Relaxed crystal structures

Ba2CuHgO4 (P4/mmm), relaxed in HSE06:
{"group": "P4/mmm", "cell": {"a": 3.902, "c": 9.647}, "sites": [["Hg", "1a", 0, 0, 0], ["Ba", "2h", 0.5, 0.5, 0.3065], ["Cu", "1b", 0, 0, 0.5], ["O", "2e", 0, 0.5, 0.5], ["O", "2g", 0, 0, 0.2035]]}

Ba4Cu2Hg2O9 (Pmmm), relaxed in r2SCAN:
{"group": "Pmmm", "cell": {"a": 7.66, "b": 3.821, "c": 9.566}, "sites": [["Hg", "2i", 0.2424, 0, 0], ["Ba", "2r", 0, 0.5, 0.2865], ["Ba", "2t", 0.5, 0.5, 0.2901], ["Cu", "2j", 0.2486, 0, 0.5], ["O", "2l", 0.2541, 0.5, 0.5], ["O", "1c", 0, 0, 0.5], ["O", "1d", 0.5, 0, 0.5], ["O", "4w", 0.2551, 0, 0.21], ["O", "1e", 0, 0.5, 0]]}

Tl2Ba4Cu2O9 (Pmmm), relaxed in r2SCAN:
{"group": "Pmmm", "cell": {"a": 7.842, "b": 3.855, "c": 9.63}, "sites": [["Tl", "2i", 0.2071, 0, 0], ["Ba", "2r", 0, 0.5, 0.3025], ["Ba", "2t", 0.5, 0.5, 0.3048], ["Cu", "2j", 0.2493, 0, 0.5], ["O", "2l", 0.2528, 0.5, 0.5], ["O", "1c", 0, 0, 0.5], ["O", "1d", 0.5, 0, 0.5], ["O", "4w", 0.2537, 0, 0.2066], ["O", "1e", 0, 0.5, 0]]}

Ba4Bi2Cu2O9 (Pmmm), relaxed in r2SCAN:
{"group": "Pmmm", "cell": {"a": 3.795, "b": 7.688, "c": 10.133}, "sites": [["Bi", "2m", 0, 0.2117, 0], ["Ba", "2s", 0.5, 0, 0.3062], ["Ba", "2t", 0.5, 0.5, 0.3056], ["Cu", "2n", 0, 0.2502, 0.5], ["O", "1b", 0.5, 0, 0], ["O", "1c", 0, 0, 0.5], ["O", "1g", 0, 0.5, 0.5], ["O", "2p", 0.5, 0.2505, 0.5], ["O", "4u", 0, 0.253, 0.2144]]}
